Relaxed structures from a DFT study of F at the coincidence interface of Ir(111) with TiN(001)

They can include metastable forms and reference structures, such as a clean host or a free molecule. Learned potentials proposed many of the starting structures, and made any amorphous part.

A periodic cell (FIr95N44Ti44), relaxed in r2SCAN with the first 38 atoms held:
184
Lattice="-2.7187 9.4178 0 -10.8748 0 0 0.2571 1.3973 22.3014" pbc="T T T"
N -5.937 3.401 18.472
N -7.629 5.966 18.516
N -6.96 10.257 18.512
N -11.836 6.86 18.606
N -2.69 9.404 18.612
N -8.371 1.734 18.723
N -9.361 8.602 18.7
Ti -6.284 1.342 18.767
Ti -10.405 1.964 18.813
N -1.811 2.458 18.809
Ti -3.92 2.897 18.772
Ti -7.946 3.894 18.773
N -10.057 4.355 18.791
Ti -1.383 4.905 18.84
N -3.48 5.051 18.765
Ti -5.589 5.459 18.767
Ti -9.641 6.406 18.839
Ti -3.129 7.415 18.84
N -5.197 7.61 18.753
Ti -7.311 8.134 18.844
Ti -11.398 8.884 18.81
Ti -4.929 9.83 18.854
Ir -3.888 4.589 20.838
Ir -7.953 2.192 20.867
Ir -2.466 2.212 20.887
Ir -9.377 4.56 20.905
Ir -5.247 6.966 20.889
Ir -9.305 9.245 20.907
Ir -5.199 2.216 21.119
Ir -6.604 4.586 21.119
Ir -7.972 6.931 21.127
Ir -6.56 9.273 21.144
Ir -10.712 6.916 21.18
Ir -2.5 6.92 21.243
Ir -12.048 9.262 21.243
Ir -3.856 9.263 21.194
Ir -10.679 2.202 21.27
Ir -1.155 4.558 21.277
Ir -8.281 2.337 0.944
Ir -9.632 9.398 0.935
Ir -2.826 2.348 1.039
Ir -5.525 2.369 0.986
Ir -9.63 4.698 1.042
Ir -6.884 4.712 0.999
Ir -4.193 4.716 1.008
Ir -8.263 7.06 1.019
Ir -5.529 7.082 1.044
Ir -6.887 9.45 1.013
Ir -10.954 2.36 1.133
Ir -1.441 4.697 1.146
Ir -2.8 7.046 1.139
Ir -10.968 7.076 1.102
Ir -12.324 9.432 1.118
Ir -4.172 9.417 1.094
Ir -6.906 1.563 3.203
Ir -4.204 1.567 3.236
Ir -8.251 3.911 3.219
Ir -5.556 3.914 3.224
Ir -6.908 6.271 3.216
Ir -8.27 8.638 3.22
Ir -9.593 1.572 3.306
Ir -1.466 1.56 3.271
Ir -10.949 3.922 3.318
Ir -2.843 3.909 3.264
Ir -12.32 6.268 3.31
Ir -9.599 6.27 3.278
Ir -4.205 6.26 3.262
Ir -10.961 8.634 3.285
Ir -5.562 8.625 3.254
Ir -2.81 8.627 3.289
Ir -2.835 0.774 5.438
Ir -4.188 7.827 5.44
Ir -8.251 0.776 5.533
Ir -5.575 0.781 5.459
Ir -0.097 0.783 5.483
Ir -9.602 3.134 5.538
Ir -6.921 3.124 5.486
Ir -4.21 3.129 5.463
Ir -1.464 3.134 5.469
Ir -10.965 5.49 5.544
Ir -8.272 5.468 5.503
Ir -5.571 5.471 5.462
Ir -2.825 5.474 5.458
Ir -12.324 7.845 5.512
Ir -9.627 7.837 5.512
Ir -6.932 7.832 5.458
Ir -2.86 2.351 7.638
Ir -5.568 7.026 7.627
Ir -2.839 7.043 7.632
Ir -6.926 9.422 7.602
Ir -4.199 9.39 7.622
Ir -10.992 2.339 7.669
Ir -5.561 2.365 7.701
Ir -6.9 4.672 7.729
Ir -4.211 4.691 7.668
Ir -1.477 4.698 7.663
Ir -8.279 7.037 7.69
Ir -12.346 9.402 7.714
Ir -8.224 2.349 7.84
Ir -9.592 4.698 7.835
Ir -10.974 7.058 7.809
Ir -9.629 9.403 7.779
Ir -4.18 1.474 9.788
Ir -2.791 3.894 9.849
Ir -4.21 6.303 9.817
Ir -5.611 8.601 9.818
Ir -9.704 1.485 9.91
Ir -1.492 1.551 9.861
Ir -11.074 3.861 9.895
Ir -1.587 6.238 9.876
Ir -6.925 6.28 9.851
Ir -8.255 8.574 9.904
Ir -2.929 8.59 9.867
Ir -6.915 1.428 10.104
Ir -8.368 3.847 10.198
Ir -11.104 8.586 10.195
Ir -9.694 6.231 10.252
F -5.394 3.778 10.561
Ti -3.368 5.177 12.117
Ti -5.107 7.593 12.112
Ti -1.709 2.693 12.166
Ti -6.786 10.122 12.245
N -6.313 1.328 12.283
Ti -8.446 1.775 12.256
Ti -5.832 3.403 12.344
N -8.009 3.87 12.328
Ti -10.178 4.27 12.298
Ti -7.621 5.99 12.273
Ti -11.885 6.87 12.299
Ti -9.366 8.606 12.265
N -11.457 8.97 12.334
Ti -2.766 9.554 12.258
N -9.726 6.418 12.372
N -3.785 3.021 12.514
N -5.497 5.543 12.528
N -7.216 8.088 12.512
N -4.782 9.824 12.538
N -10.532 2.21 12.563
N -1.348 4.734 12.602
N -3.058 7.248 12.574
Ti -6.294 1.276 14.43
N -8.392 1.72 14.444
N -5.906 3.412 14.418
N -7.636 5.982 14.44
N -9.372 8.566 14.429
N -6.894 10.269 14.426
Ti -10.514 2.131 14.536
Ti -3.747 2.957 14.463
Ti -8.045 3.864 14.456
N -10.117 4.3 14.52
Ti -5.504 5.574 14.473
Ti -9.742 6.433 14.46
N -11.842 6.859 14.474
Ti -3.069 7.316 14.498
N -5.155 7.688 14.541
Ti -7.26 8.118 14.453
Ti -11.482 8.984 14.471
N -2.695 9.426 14.468
Ti -4.79 9.84 14.492
N -1.719 2.563 14.57
Ti -1.342 4.751 14.551
N -3.43 5.13 14.578
Ti -5.917 3.393 16.519
N -6.301 1.279 16.569
Ti -8.38 1.705 16.576
N -3.81 2.985 16.623
N -8.029 3.844 16.577
N -5.532 5.555 16.622
Ti -7.657 6.033 16.575
N -9.736 6.432 16.604
Ti -11.816 6.879 16.612
N -7.272 8.12 16.628
Ti -9.364 8.6 16.561
N -11.46 8.996 16.608
Ti -2.718 9.41 16.622
Ti -6.909 10.211 16.573
N -10.499 2.152 16.696
Ti -1.719 2.565 16.74
Ti -10.122 4.261 16.677
N -1.339 4.688 16.72
Ti -3.441 5.138 16.682
N -3.085 7.263 16.681
Ti -5.179 7.68 16.662
N -4.814 9.817 16.668

A periodic cell (FIr95N44Ti44), relaxed in r2SCAN with the first 38 atoms held:
184
Lattice="-2.7187 9.4178 0 -10.8748 0 0 0.2571 1.3973 22.3014" pbc="T T T"
N -5.937 3.401 18.472
N -7.629 5.966 18.516
N -6.96 10.257 18.512
N -11.836 6.86 18.606
N -2.69 9.404 18.612
N -8.371 1.734 18.723
N -9.361 8.602 18.7
Ti -6.284 1.342 18.767
Ti -10.405 1.964 18.813
N -1.811 2.458 18.809
Ti -3.92 2.897 18.772
Ti -7.946 3.894 18.773
N -10.057 4.355 18.791
Ti -1.383 4.905 18.84
N -3.48 5.051 18.765
Ti -5.589 5.459 18.767
Ti -9.641 6.406 18.839
Ti -3.129 7.415 18.84
N -5.197 7.61 18.753
Ti -7.311 8.134 18.844
Ti -11.398 8.884 18.81
Ti -4.929 9.83 18.854
Ir -3.888 4.589 20.838
Ir -7.953 2.192 20.867
Ir -2.466 2.212 20.887
Ir -9.377 4.56 20.905
Ir -5.247 6.966 20.889
Ir -9.305 9.245 20.907
Ir -5.199 2.216 21.119
Ir -6.604 4.586 21.119
Ir -7.972 6.931 21.127
Ir -6.56 9.273 21.144
Ir -10.712 6.916 21.18
Ir -2.5 6.92 21.243
Ir -12.048 9.262 21.243
Ir -3.856 9.263 21.194
Ir -10.679 2.202 21.27
Ir -1.155 4.558 21.277
Ir -9.619 9.415 0.939
Ir -8.267 2.349 0.954
Ir -5.513 2.381 0.984
Ir -2.815 2.357 1.04
Ir -9.618 4.708 1.038
Ir -6.87 4.723 0.996
Ir -4.18 4.727 1.012
Ir -8.252 7.068 1.015
Ir -5.519 7.092 1.044
Ir -6.873 9.461 1.009
Ir -10.942 2.37 1.131
Ir -1.428 4.706 1.143
Ir -10.956 7.09 1.095
Ir -2.789 7.057 1.137
Ir -12.308 9.443 1.118
Ir -4.161 9.423 1.096
Ir -6.887 1.586 3.228
Ir -4.188 1.579 3.238
Ir -8.234 3.932 3.221
Ir -5.538 3.932 3.217
Ir -6.894 6.289 3.225
Ir -8.251 8.648 3.205
Ir -9.574 1.589 3.297
Ir -1.448 1.577 3.271
Ir -10.929 3.938 3.318
Ir -2.825 3.923 3.261
Ir -12.294 6.285 3.301
Ir -9.587 6.294 3.268
Ir -4.19 6.278 3.261
Ir -10.935 8.647 3.295
Ir -5.547 8.64 3.254
Ir -2.795 8.639 3.286
Ir -2.817 0.789 5.437
Ir -4.186 3.147 5.45
Ir -2.801 5.499 5.445
Ir -4.168 7.846 5.439
Ir -10.94 0.802 5.473
Ir -8.227 0.797 5.533
Ir -5.551 0.795 5.472
Ir -6.9 3.148 5.489
Ir -9.577 3.156 5.53
Ir -1.443 3.154 5.463
Ir -10.936 5.515 5.537
Ir -8.248 5.496 5.511
Ir -5.557 5.506 5.465
Ir -12.299 7.867 5.502
Ir -9.6 7.855 5.52
Ir -6.914 7.854 5.47
Ir -2.81 2.355 7.621
Ir -4.192 4.734 7.622
Ir -2.805 7.071 7.625
Ir -6.904 9.418 7.636
Ir -4.163 9.414 7.597
Ir -10.96 2.37 7.656
Ir -5.539 2.371 7.67
Ir -6.89 4.73 7.738
Ir -1.45 4.714 7.652
Ir -5.552 7.081 7.662
Ir -12.314 9.424 7.706
Ir -8.216 2.373 7.833
Ir -9.555 4.734 7.837
Ir -8.235 7.046 7.765
Ir -10.943 7.079 7.819
Ir -9.6 9.423 7.784
Ir -4.16 1.568 9.843
Ir -1.443 1.553 9.839
Ir -5.468 3.894 9.829
Ir -2.799 3.931 9.839
Ir -4.14 6.266 9.799
Ir -2.891 8.629 9.848
Ir -5.528 8.708 9.791
Ir -9.667 1.522 9.905
Ir -11.035 3.874 9.869
Ir -1.56 6.256 9.888
Ir -8.258 8.646 9.906
Ir -6.829 1.538 10.199
Ir -8.296 3.842 10.224
Ir -9.712 6.259 10.186
Ir -11.055 8.635 10.195
F -6.709 6.452 10.662
Ti -5.11 7.554 12.028
Ti -1.726 2.679 12.132
Ti -3.425 5.124 12.106
N -6.337 1.293 12.315
Ti -8.477 1.739 12.28
Ti -5.85 3.351 12.266
N -8.039 3.876 12.338
Ti -10.185 4.269 12.275
Ti -7.629 5.986 12.26
N -9.726 6.399 12.338
Ti -11.914 6.865 12.305
Ti -9.376 8.551 12.272
N -11.472 8.959 12.332
Ti -2.789 9.545 12.268
Ti -6.791 10.107 12.25
N -7.251 8.093 12.49
N -4.798 9.815 12.53
N -10.556 2.203 12.565
N -3.803 3.001 12.553
N -1.37 4.712 12.597
N -5.475 5.509 12.56
N -3.095 7.234 12.567
Ti -6.307 1.27 14.426
N -8.407 1.711 14.445
N -5.919 3.403 14.429
Ti -8.055 3.867 14.443
N -7.654 5.966 14.407
N -9.383 8.552 14.431
N -6.903 10.249 14.428
Ti -10.529 2.126 14.535
Ti -3.761 2.936 14.466
N -10.129 4.292 14.52
Ti -1.357 4.742 14.541
Ti -5.49 5.496 14.469
Ti -9.753 6.417 14.464
N -11.86 6.846 14.468
Ti -3.094 7.314 14.492
Ti -7.264 8.116 14.454
Ti -11.492 8.968 14.472
N -2.709 9.415 14.466
Ti -4.803 9.828 14.494
N -1.729 2.551 14.584
N -3.441 5.112 14.592
N -5.17 7.68 14.553
Ti -5.926 3.377 16.537
N -6.307 1.273 16.564
Ti -8.39 1.697 16.572
N -3.817 2.976 16.634
N -8.034 3.837 16.571
N -5.539 5.552 16.626
Ti -7.657 6.029 16.568
N -9.74 6.426 16.604
Ti -11.821 6.879 16.606
N -7.277 8.11 16.621
Ti -9.371 8.588 16.558
N -11.466 8.989 16.608
Ti -2.726 9.407 16.62
Ti -6.911 10.2 16.576
N -10.506 2.148 16.698
Ti -1.721 2.561 16.743
Ti -10.129 4.257 16.679
N -1.343 4.683 16.72
Ti -3.443 5.133 16.692
N -3.092 7.256 16.68
Ti -5.185 7.665 16.655
N -4.819 9.81 16.668

A periodic cell (FIr95N44Ti44), relaxed in r2SCAN with the first 38 atoms held:
184
Lattice="-2.7187 9.4178 0 -10.8748 0 0 0.2571 1.3973 22.3014" pbc="T T T"
N -5.937 3.401 18.472
N -7.629 5.966 18.516
N -6.96 10.257 18.512
N -11.836 6.86 18.606
N -2.69 9.404 18.612
N -8.371 1.734 18.723
N -9.361 8.602 18.7
Ti -6.284 1.342 18.767
Ti -10.405 1.964 18.813
N -1.811 2.458 18.809
Ti -3.92 2.897 18.772
Ti -7.946 3.894 18.773
N -10.057 4.355 18.791
Ti -1.383 4.905 18.84
N -3.48 5.051 18.765
Ti -5.589 5.459 18.767
Ti -9.641 6.406 18.839
Ti -3.129 7.415 18.84
N -5.197 7.61 18.753
Ti -7.311 8.134 18.844
Ti -11.398 8.884 18.81
Ti -4.929 9.83 18.854
Ir -3.888 4.589 20.838
Ir -7.953 2.192 20.867
Ir -2.466 2.212 20.887
Ir -9.377 4.56 20.905
Ir -5.247 6.966 20.889
Ir -9.305 9.245 20.907
Ir -5.199 2.216 21.119
Ir -6.604 4.586 21.119
Ir -7.972 6.931 21.127
Ir -6.56 9.273 21.144
Ir -10.712 6.916 21.18
Ir -2.5 6.92 21.243
Ir -12.048 9.262 21.243
Ir -3.856 9.263 21.194
Ir -10.679 2.202 21.27
Ir -1.155 4.558 21.277
Ir -8.277 2.335 0.946
Ir -9.628 9.395 0.929
Ir -2.824 2.343 1.038
Ir -5.522 2.367 0.985
Ir -9.625 4.69 1.043
Ir -6.879 4.71 1.002
Ir -4.187 4.713 1.007
Ir -8.259 7.051 1.017
Ir -5.525 7.079 1.043
Ir -6.881 9.447 1.009
Ir -10.952 2.357 1.133
Ir -1.437 4.693 1.145
Ir -2.796 7.046 1.134
Ir -10.966 7.073 1.095
Ir -12.318 9.43 1.111
Ir -4.169 9.414 1.091
Ir -6.898 1.554 3.199
Ir -4.2 1.558 3.242
Ir -8.237 3.902 3.227
Ir -5.545 3.904 3.213
Ir -6.902 6.274 3.227
Ir -8.262 8.628 3.201
Ir -9.587 1.567 3.296
Ir -1.46 1.555 3.268
Ir -10.948 3.913 3.324
Ir -2.836 3.9 3.263
Ir -12.308 6.267 3.303
Ir -9.599 6.267 3.263
Ir -4.196 6.255 3.258
Ir -10.953 8.63 3.28
Ir -5.555 8.623 3.25
Ir -2.803 8.621 3.284
Ir -2.831 0.767 5.444
Ir -5.556 5.46 5.449
Ir -2.812 5.467 5.449
Ir -6.925 7.829 5.445
Ir -4.177 7.825 5.435
Ir -8.241 0.769 5.523
Ir -5.563 0.777 5.47
Ir -0.088 0.776 5.48
Ir -9.592 3.125 5.532
Ir -6.905 3.108 5.486
Ir -4.194 3.112 5.463
Ir -1.456 3.12 5.472
Ir -10.954 5.485 5.534
Ir -8.264 5.463 5.488
Ir -12.318 7.841 5.504
Ir -9.617 7.83 5.502
Ir -4.185 4.663 7.632
Ir -2.824 7.037 7.635
Ir -5.55 7.051 7.593
Ir -6.925 9.422 7.643
Ir -4.214 9.4 7.627
Ir -10.97 2.342 7.661
Ir -5.524 2.32 7.732
Ir -2.838 2.315 7.676
Ir -6.907 4.672 7.67
Ir -1.467 4.686 7.653
Ir -8.27 7.02 7.673
Ir -12.337 9.392 7.705
Ir -8.219 2.331 7.815
Ir -9.586 4.692 7.819
Ir -10.968 7.056 7.803
Ir -9.602 9.395 7.773
Ir -1.385 1.546 9.845
Ir -5.518 3.918 9.845
Ir -2.81 3.928 9.83
Ir -4.222 6.262 9.827
Ir -5.601 8.516 9.751
Ir -9.656 1.496 9.912
Ir -11.053 3.861 9.874
Ir -6.887 6.221 9.859
Ir -1.563 6.215 9.872
Ir -8.31 8.485 9.85
Ir -2.911 8.602 9.868
Ir -6.868 1.474 10.106
Ir -8.268 3.843 10.237
Ir -9.7 6.2 10.25
Ir -11.075 8.57 10.2
F -3.8 1.078 10.573
Ti -1.703 2.7 12.142
Ti -3.434 5.142 12.106
Ti -5.123 7.599 12.13
Ti -2.789 9.583 12.247
N -6.28 1.307 12.268
Ti -8.455 1.75 12.263
Ti -5.873 3.361 12.266
Ti -10.179 4.277 12.279
Ti -7.635 6.022 12.276
Ti -11.915 6.878 12.292
Ti -9.355 8.634 12.274
N -11.463 8.976 12.335
Ti -4.091 0.825 12.446
N -8.033 3.87 12.359
N -9.733 6.42 12.374
N -3.804 2.98 12.53
N -5.509 5.576 12.55
N -7.232 8.146 12.48
N -4.8 9.872 12.521
N -10.538 2.223 12.57
N -1.363 4.732 12.598
N -3.078 7.232 12.569
N -8.398 1.722 14.445
N -5.916 3.426 14.427
N -7.644 5.989 14.436
N -9.378 8.571 14.432
Ti -6.318 1.287 14.459
Ti -10.513 2.14 14.539
Ti -3.751 3.034 14.489
Ti -8.055 3.885 14.453
N -10.124 4.306 14.521
Ti -1.335 4.747 14.543
Ti -5.525 5.528 14.463
Ti -9.755 6.441 14.454
N -11.851 6.861 14.47
Ti -3.087 7.312 14.494
N -5.165 7.706 14.537
Ti -7.256 8.098 14.464
Ti -11.498 8.978 14.463
N -2.703 9.428 14.462
Ti -4.777 9.848 14.511
N -6.895 10.273 14.467
N -1.721 2.579 14.588
N -3.442 5.124 14.579
Ti -5.93 3.387 16.535
N -6.307 1.284 16.579
Ti -8.384 1.704 16.575
N -3.815 2.988 16.629
N -8.033 3.843 16.577
N -5.536 5.562 16.63
Ti -7.662 6.04 16.574
N -9.74 6.433 16.604
Ti -11.821 6.881 16.613
N -7.277 8.122 16.626
Ti -9.367 8.603 16.559
N -11.465 8.995 16.604
Ti -2.725 9.41 16.621
Ti -6.914 10.22 16.552
N -10.502 2.155 16.7
Ti -1.717 2.571 16.742
Ti -10.129 4.264 16.686
N -1.342 4.693 16.723
Ti -3.443 5.149 16.693
N -3.089 7.264 16.678
Ti -5.182 7.674 16.657
N -4.813 9.821 16.669

A periodic cell (FIr95N44Ti44), relaxed in r2SCAN with the first 38 atoms held:
184
Lattice="-2.7187 9.4178 0 -10.8748 0 0 0.2571 1.3973 22.3014" pbc="T T T"
N -5.937 3.401 18.472
N -7.629 5.966 18.516
N -6.96 10.257 18.512
N -11.836 6.86 18.606
N -2.69 9.404 18.612
N -8.371 1.734 18.723
N -9.361 8.602 18.7
Ti -6.284 1.342 18.767
Ti -10.405 1.964 18.813
N -1.811 2.458 18.809
Ti -3.92 2.897 18.772
Ti -7.946 3.894 18.773
N -10.057 4.355 18.791
Ti -1.383 4.905 18.84
N -3.48 5.051 18.765
Ti -5.589 5.459 18.767
Ti -9.641 6.406 18.839
Ti -3.129 7.415 18.84
N -5.197 7.61 18.753
Ti -7.311 8.134 18.844
Ti -11.398 8.884 18.81
Ti -4.929 9.83 18.854
Ir -3.888 4.589 20.838
Ir -7.953 2.192 20.867
Ir -2.466 2.212 20.887
Ir -9.377 4.56 20.905
Ir -5.247 6.966 20.889
Ir -9.305 9.245 20.907
Ir -5.199 2.216 21.119
Ir -6.604 4.586 21.119
Ir -7.972 6.931 21.127
Ir -6.56 9.273 21.144
Ir -10.712 6.916 21.18
Ir -2.5 6.92 21.243
Ir -12.048 9.262 21.243
Ir -3.856 9.263 21.194
Ir -10.679 2.202 21.27
Ir -1.155 4.558 21.277
Ir -9.619 9.412 0.936
Ir -8.267 2.354 0.95
Ir -5.512 2.382 0.982
Ir -2.813 2.358 1.045
Ir -9.617 4.713 1.041
Ir -6.868 4.725 0.994
Ir -4.178 4.729 1.01
Ir -8.25 7.071 1.019
Ir -5.515 7.095 1.043
Ir -6.875 9.46 1.016
Ir -10.94 2.376 1.129
Ir -1.426 4.71 1.143
Ir -10.955 7.091 1.09
Ir -2.786 7.059 1.134
Ir -12.307 9.448 1.109
Ir -4.16 9.429 1.098
Ir -6.885 1.584 3.209
Ir -4.186 1.584 3.232
Ir -8.232 3.935 3.224
Ir -5.535 3.933 3.216
Ir -6.889 6.292 3.216
Ir -8.256 8.648 3.223
Ir -9.57 1.591 3.296
Ir -1.444 1.589 3.276
Ir -10.927 3.947 3.315
Ir -2.822 3.931 3.26
Ir -12.294 6.291 3.307
Ir -9.587 6.298 3.268
Ir -4.183 6.282 3.258
Ir -5.537 8.645 3.26
Ir -2.787 8.644 3.281
Ir -10.942 8.655 3.28
Ir -2.815 0.798 5.433
Ir -4.182 3.156 5.447
Ir -4.16 7.853 5.434
Ir -10.939 0.803 5.473
Ir -8.228 0.8 5.528
Ir -5.553 0.811 5.466
Ir -9.58 3.162 5.524
Ir -6.899 3.153 5.483
Ir -1.434 3.167 5.467
Ir -10.944 5.522 5.548
Ir -8.253 5.507 5.503
Ir -5.547 5.504 5.454
Ir -2.791 5.506 5.456
Ir -12.3 7.866 5.517
Ir -9.601 7.863 5.519
Ir -6.917 7.868 5.456
Ir -10.956 2.373 7.648
Ir -2.803 2.353 7.602
Ir -4.142 4.737 7.627
Ir -5.544 7.098 7.593
Ir -4.172 9.423 7.598
Ir -6.905 9.454 7.621
Ir -5.535 2.386 7.676
Ir -6.896 4.712 7.694
Ir -1.446 4.747 7.714
Ir -8.26 7.069 7.736
Ir -2.8 7.059 7.676
Ir -12.316 9.414 7.718
Ir -8.214 2.374 7.815
Ir -9.588 4.747 7.827
Ir -10.978 7.083 7.846
Ir -9.614 9.429 7.794
Ir -4.132 1.582 9.833
Ir -1.426 1.569 9.837
Ir -2.805 3.871 9.816
Ir -4.237 6.3 9.799
Ir -5.554 8.627 9.807
Ir -2.894 8.675 9.816
Ir -9.657 1.549 9.912
Ir -10.997 3.871 9.86
Ir -5.47 3.942 9.855
Ir -6.835 6.298 9.878
Ir -8.221 8.658 9.909
Ir -11.009 8.689 10.13
Ir -6.809 1.562 10.195
Ir -8.25 3.901 10.243
Ir -9.592 6.282 10.173
F -1.838 6.17 10.718
Ti -3.428 5.124 12.041
Ti -1.732 2.664 12.132
Ti -5.127 7.578 12.122
Ti -6.811 10.09 12.243
N -6.329 1.29 12.316
Ti -8.468 1.725 12.282
Ti -5.837 3.345 12.281
Ti -10.194 4.258 12.263
Ti -7.618 5.982 12.292
N -9.764 6.393 12.323
Ti -11.911 6.873 12.289
Ti -9.371 8.525 12.258
N -11.473 8.924 12.301
Ti -2.792 9.531 12.258
N -8.05 3.846 12.365
N -7.228 8.052 12.512
N -4.806 9.825 12.538
N -10.553 2.19 12.565
N -3.81 3.024 12.552
N -1.361 4.663 12.619
N -5.49 5.524 12.554
N -3.1 7.266 12.574
Ti -6.304 1.259 14.426
N -8.406 1.699 14.444
N -5.922 3.401 14.431
Ti -8.058 3.851 14.448
N -7.647 5.961 14.438
N -11.853 6.847 14.439
N -9.384 8.545 14.426
N -6.906 10.247 14.427
Ti -10.525 2.119 14.534
Ti -3.762 2.948 14.468
N -10.128 4.283 14.525
Ti -1.355 4.709 14.54
Ti -5.511 5.51 14.47
Ti -9.76 6.409 14.461
Ti -3.094 7.314 14.492
N -5.167 7.678 14.549
Ti -7.265 8.102 14.463
Ti -11.489 8.97 14.469
N -2.71 9.412 14.468
Ti -4.805 9.838 14.495
N -1.731 2.547 14.588
N -3.44 5.113 14.603
Ti -5.921 3.378 16.539
N -6.306 1.27 16.564
Ti -8.39 1.692 16.573
N -3.819 2.975 16.633
N -8.035 3.834 16.575
N -5.535 5.548 16.631
Ti -7.664 6.022 16.571
N -9.744 6.422 16.603
Ti -11.82 6.876 16.604
N -7.278 8.11 16.628
Ti -9.373 8.58 16.559
N -11.467 8.985 16.607
Ti -2.724 9.403 16.621
Ti -6.916 10.2 16.576
N -10.506 2.145 16.699
Ti -1.721 2.555 16.748
Ti -10.131 4.255 16.684
N -1.343 4.682 16.72
Ti -3.444 5.136 16.689
N -3.089 7.255 16.677
Ti -5.186 7.668 16.66
N -4.82 9.81 16.671

A periodic cell (FIr95N44Ti44), relaxed in r2SCAN with the first 38 atoms held:
184
Lattice="-2.7187 9.4178 0 -10.8748 0 0 0.2571 1.3973 22.3014" pbc="T T T"
N -5.937 3.401 18.472
N -7.629 5.966 18.516
N -6.96 10.257 18.512
N -11.836 6.86 18.606
N -2.69 9.404 18.612
N -8.371 1.734 18.723
N -9.361 8.602 18.7
Ti -6.284 1.342 18.767
Ti -10.405 1.964 18.813
N -1.811 2.458 18.809
Ti -3.92 2.897 18.772
Ti -7.946 3.894 18.773
N -10.057 4.355 18.791
Ti -1.383 4.905 18.84
N -3.48 5.051 18.765
Ti -5.589 5.459 18.767
Ti -9.641 6.406 18.839
Ti -3.129 7.415 18.84
N -5.197 7.61 18.753
Ti -7.311 8.134 18.844
Ti -11.398 8.884 18.81
Ti -4.929 9.83 18.854
Ir -3.888 4.589 20.838
Ir -7.953 2.192 20.867
Ir -2.466 2.212 20.887
Ir -9.377 4.56 20.905
Ir -5.247 6.966 20.889
Ir -9.305 9.245 20.907
Ir -5.199 2.216 21.119
Ir -6.604 4.586 21.119
Ir -7.972 6.931 21.127
Ir -6.56 9.273 21.144
Ir -10.712 6.916 21.18
Ir -2.5 6.92 21.243
Ir -12.048 9.262 21.243
Ir -3.856 9.263 21.194
Ir -10.679 2.202 21.27
Ir -1.155 4.558 21.277
Ir -8.272 2.35 0.949
Ir -9.621 9.411 0.934
Ir -5.514 2.379 0.982
Ir -2.816 2.356 1.04
Ir -9.621 4.708 1.038
Ir -6.871 4.722 0.999
Ir -4.18 4.726 1.01
Ir -8.254 7.066 1.016
Ir -6.876 9.459 1.008
Ir -10.942 2.373 1.13
Ir -1.429 4.706 1.144
Ir -10.958 7.088 1.093
Ir -5.522 7.09 1.053
Ir -2.792 7.058 1.14
Ir -12.311 9.445 1.113
Ir -4.162 9.423 1.096
Ir -6.891 1.579 3.211
Ir -4.19 1.579 3.236
Ir -8.237 3.929 3.22
Ir -5.54 3.929 3.215
Ir -6.903 6.284 3.233
Ir -8.255 8.649 3.207
Ir -9.575 1.592 3.3
Ir -1.449 1.576 3.267
Ir -10.933 3.938 3.325
Ir -2.825 3.923 3.261
Ir -12.297 6.284 3.301
Ir -9.592 6.293 3.268
Ir -4.182 6.275 3.268
Ir -5.548 8.641 3.25
Ir -10.945 8.651 3.28
Ir -2.791 8.65 3.291
Ir -2.817 0.794 5.433
Ir -4.186 3.145 5.45
Ir -5.56 5.497 5.449
Ir -2.795 5.494 5.449
Ir -4.169 7.844 5.431
Ir -8.236 0.797 5.53
Ir -5.56 0.805 5.466
Ir -0.07 0.806 5.48
Ir -6.91 3.15 5.486
Ir -9.592 3.156 5.547
Ir -1.437 3.154 5.475
Ir -8.258 5.494 5.506
Ir -12.301 7.862 5.506
Ir -9.607 7.855 5.513
Ir -6.92 7.864 5.458
Ir -10.944 5.505 5.551
Ir -2.791 2.363 7.634
Ir -4.177 4.728 7.596
Ir -5.55 7.078 7.607
Ir -2.817 7.065 7.623
Ir -4.171 9.397 7.593
Ir -6.905 9.456 7.614
Ir -10.971 2.383 7.717
Ir -5.548 2.374 7.678
Ir -6.91 4.706 7.716
Ir -1.439 4.697 7.71
Ir -8.269 7.058 7.729
Ir -12.316 9.426 7.713
Ir -8.238 2.376 7.832
Ir -10.954 7.061 7.816
Ir -9.607 9.421 7.774
Ir -9.609 4.709 7.886
Ir -1.484 1.51 9.809
Ir -4.153 1.554 9.83
Ir -2.855 3.927 9.814
Ir -4.19 6.27 9.815
Ir -1.561 6.288 9.847
Ir -5.562 8.641 9.808
Ir -9.649 1.511 9.898
Ir -5.465 3.939 9.866
Ir -6.856 6.304 9.864
Ir -8.221 8.635 9.912
Ir -2.882 8.623 9.852
Ir -6.838 1.529 10.188
Ir -8.189 3.9 10.167
Ir -9.624 6.311 10.183
Ir -11.066 8.624 10.2
F -11.163 3.714 10.712
Ti -1.727 2.703 12.045
Ti -3.425 5.141 12.108
Ti -5.13 7.568 12.112
N -6.33 1.292 12.314
Ti -8.468 1.749 12.266
Ti -5.847 3.345 12.283
N -8.061 3.856 12.328
Ti -10.19 4.27 12.263
Ti -7.627 5.977 12.278
N -9.747 6.382 12.332
Ti -11.902 6.854 12.277
Ti -9.363 8.562 12.274
N -11.461 8.953 12.329
Ti -2.79 9.543 12.264
Ti -6.787 10.104 12.254
N -3.781 2.998 12.546
N -7.223 8.064 12.512
N -4.794 9.835 12.528
N -10.541 2.176 12.563
N -1.392 4.738 12.612
N -5.507 5.536 12.553
N -3.085 7.232 12.569
Ti -6.303 1.267 14.432
N -8.402 1.706 14.442
N -5.914 3.403 14.423
N -7.648 5.964 14.437
N -9.379 8.549 14.427
N -6.9 10.25 14.43
Ti -10.524 2.113 14.534
Ti -3.749 2.944 14.462
Ti -8.059 3.857 14.451
N -10.123 4.293 14.486
Ti -1.368 4.753 14.546
Ti -5.513 5.506 14.47
Ti -9.756 6.414 14.461
N -11.856 6.848 14.471
Ti -3.085 7.312 14.49
N -5.165 7.682 14.545
Ti -7.256 8.103 14.458
Ti -11.491 8.97 14.464
N -2.706 9.414 14.465
Ti -4.796 9.841 14.495
N -1.725 2.553 14.598
N -3.443 5.114 14.59
Ti -5.926 3.373 16.533
N -6.306 1.273 16.566
Ti -8.389 1.699 16.573
N -3.815 2.976 16.633
N -8.034 3.837 16.574
N -5.536 5.551 16.629
Ti -7.66 6.023 16.571
N -9.741 6.424 16.601
Ti -11.822 6.877 16.61
N -7.276 8.112 16.627
Ti -9.37 8.589 16.558
N -11.465 8.989 16.605
Ti -2.723 9.405 16.62
Ti -6.908 10.203 16.576
N -10.505 2.15 16.695
Ti -1.718 2.566 16.743
Ti -10.126 4.259 16.673
N -1.342 4.684 16.719
Ti -3.448 5.135 16.691
N -3.091 7.258 16.681
Ti -5.183 7.667 16.657
N -4.818 9.811 16.668
